Relaxed surfaces of Zr2Rh5Si3 (Cmc21)

Miller indices refer to the conventional cell with roughly a = 3.9 Å, b = 23.8 Å, c = 6.5 Å. A slab's termination, or an adsorbate's site, needn't be the most stable one. Unless it was free, the lattice is the bulk crystal's, which may come from another functional.

A (010) slab (10 Rh, 6 Si and 4 Zr atoms), relaxed in r2SCAN with the first 7 atoms held:
20
Lattice="3.9128 0 0 0 6.4713 0 0 0 25.6499" pbc="T T F"
Zr 1.956 3.059 11.018
Rh 1.956 6.259 12.153
Si 0 1.57 12.508
Rh 0 4.097 12.844
Rh 1.956 2.175 13.841
Si 1.956 4.59 14.072
Zr 0 0 14.67
Zr 0 6.177 7.725
Rh 1.956 1.595 8.316
Rh 1.956 4.365 8.334
Si 0 2.994 8.447
Si 1.956 6.223 9.813
Rh 0 1.142 10.216
Rh 0 4.857 10.25
Zr 0 3.219 15.668
Si 1.956 1.315 16.259
Rh 1.956 5.416 16.384
Rh 0 0.816 17.418
Rh 1.956 3.118 17.762
Si 0 4.881 17.786

A (010) slab with CO added as an adsorbate (1 C, 1 O, 20 Rh, 12 Si and 8 Zr atoms), relaxed in r2SCAN with the first 26 atoms held:
42
Lattice="3.9128 6.4713 0 -3.9128 6.4713 0 0 0 25.6499" pbc="T T F"
Si 0 4.881 6.614
Rh -1.956 9.59 6.637
Rh 1.956 9.59 6.637
Si 0 11.353 6.614
Rh 0 0.816 6.981
Rh 0 7.287 6.981
Rh -1.956 5.416 8.015
Rh 1.956 5.416 8.015
Si -1.956 7.786 8.141
Si 1.956 7.786 8.141
Zr 0 3.219 8.732
Zr 0 9.69 8.732
Zr 0 0 9.73
Zr 0 6.472 9.73
Si -1.956 4.59 10.328
Si 1.956 4.59 10.328
Rh -1.956 8.647 10.559
Rh 1.956 8.647 10.559
Rh 0 4.097 11.556
Rh 0 10.568 11.556
Si 0 1.57 11.891
Si 0 8.041 11.891
Rh -1.956 6.259 12.247
Rh 1.956 6.259 12.247
Zr -1.956 9.531 13.382
Zr 1.956 9.531 13.382
Rh -0.012 11.328 14.149
Rh -0.015 1.146 14.19
Rh 0.022 4.848 14.153
Rh 0.011 7.604 14.177
Si -1.963 6.242 14.611
Si 1.953 6.23 14.567
Si -0.012 2.986 15.914
Si -0.013 9.527 15.883
Rh -1.943 4.288 16.014
Rh -1.942 8.215 16.019
Rh 1.91 7.978 16.141
Rh 1.919 4.537 16.179
Zr -0.194 6.211 16.8
Zr 0.109 12.675 16.753
C 2.065 6.017 17.797
O 1.072 6.117 18.562

A (010) slab with CO added as an adsorbate (1 C, 1 O, 20 Rh, 12 Si and 8 Zr atoms), relaxed in r2SCAN with the first 28 atoms held:
42
Lattice="3.9128 6.4713 0 -3.9128 6.4713 0 0 0 25.6499" pbc="T T F"
Zr 0 6.177 6.475
Zr 0 12.648 6.475
Rh -1.956 4.365 7.084
Rh 1.956 4.365 7.084
Rh -1.956 8.066 7.066
Rh 1.956 8.066 7.066
Si 0 2.994 7.197
Si 0 9.465 7.197
Si -1.956 6.223 8.563
Si 1.956 6.223 8.563
Rh 0 1.142 8.966
Rh 0 4.857 9
Rh 0 7.613 8.966
Rh 0 11.329 9
Zr -1.956 9.531 9.768
Zr 1.956 9.531 9.768
Rh -1.956 6.259 10.903
Rh 1.956 6.259 10.903
Si 0 1.57 11.258
Si 0 8.041 11.258
Rh 0 4.097 11.594
Rh 0 10.568 11.594
Rh -1.956 8.647 12.591
Rh 1.956 8.647 12.591
Si -1.956 4.59 12.822
Si 1.956 4.59 12.822
Zr 0 0 13.42
Zr 0 6.472 13.42
Zr 0 3.201 14.417
Zr -0.002 9.683 14.419
Si -1.975 7.771 15.009
Si 1.973 7.772 15.008
Rh -1.951 5.401 15.144
Rh 1.95 5.402 15.143
Rh -0.001 7.271 16.157
Rh -0.001 0.844 16.346
Si 0.001 4.863 16.542
Rh -1.959 9.572 16.534
Rh 1.967 9.571 16.536
Si 0.001 11.364 16.518
C -0.034 1.251 18.196
O -0.055 1.539 19.308

A (010) slab (20 Rh, 12 Si and 8 Zr atoms), relaxed in HSE06+D4 with the first 26 atoms held:
40
Lattice="3.9128 6.4713 0 -3.9128 6.4713 0 0 0 25.6499" pbc="T T F"
Si 0 4.881 6.614
Rh -1.956 9.59 6.637
Rh 1.956 9.59 6.637
Si 0 11.353 6.614
Rh 0 0.816 6.981
Rh 0 7.287 6.981
Rh -1.956 5.416 8.015
Rh 1.956 5.416 8.015
Si -1.956 7.786 8.141
Si 1.956 7.786 8.141
Zr 0 3.219 8.732
Zr 0 9.69 8.732
Zr 0 0 9.73
Zr 0 6.472 9.73
Si -1.956 4.59 10.328
Si 1.956 4.59 10.328
Rh -1.956 8.647 10.559
Rh 1.956 8.647 10.559
Rh 0 4.097 11.556
Rh 0 10.568 11.556
Si 0 1.57 11.891
Si 0 8.041 11.891
Rh -1.956 6.259 12.247
Rh 1.956 6.259 12.247
Zr -1.956 9.531 13.382
Zr 1.956 9.531 13.382
Rh 0 4.866 14.111
Rh 0 11.337 14.111
Rh 0 1.153 14.154
Rh 0 7.625 14.154
Si -1.956 6.232 14.536
Si 1.956 6.232 14.536
Si 0 3.004 15.896
Si 0 9.475 15.896
Rh -1.956 4.365 15.986
Rh 1.956 4.365 15.986
Rh -1.956 8.069 16.021
Rh 1.956 8.069 16.021
Zr 0 6.167 16.58
Zr 0 12.638 16.58

A (010) slab with CO added as an adsorbate (1 C, 1 O, 20 Rh, 12 Si and 8 Zr atoms), relaxed in HSE06+D4 with the first 26 atoms held:
42
Lattice="3.9128 6.4713 0 -3.9128 6.4713 0 0 0 25.6499" pbc="T T F"
Si 0 4.881 6.614
Rh -1.956 9.59 6.637
Rh 1.956 9.59 6.637
Si 0 11.353 6.614
Rh 0 0.816 6.981
Rh 0 7.287 6.981
Rh -1.956 5.416 8.015
Rh 1.956 5.416 8.015
Si -1.956 7.786 8.141
Si 1.956 7.786 8.141
Zr 0 3.219 8.732
Zr 0 9.69 8.732
Zr 0 0 9.73
Zr 0 6.472 9.73
Si -1.956 4.59 10.328
Si 1.956 4.59 10.328
Rh -1.956 8.647 10.559
Rh 1.956 8.647 10.559
Rh 0 4.097 11.556
Rh 0 10.568 11.556
Si 0 1.57 11.891
Si 0 8.041 11.891
Rh -1.956 6.259 12.247
Rh 1.956 6.259 12.247
Zr -1.956 9.531 13.382
Zr 1.956 9.531 13.382
Rh -0.012 1.14 14.146
Rh 0.023 4.852 14.088
Rh 0.003 7.59 14.123
Rh -0.01 11.328 14.085
Si 1.956 6.256 14.527
Si -1.968 6.266 14.573
Si 0.001 3.018 15.85
Si -0.012 9.549 15.813
Rh -1.937 4.321 15.925
Rh -1.938 8.237 15.933
Rh 1.914 8.057 16.004
Rh 1.927 4.553 16.083
Zr -0.17 6.186 16.712
Zr 0.097 12.637 16.693
C 2.079 5.823 17.744
O 1.076 6.026 18.462
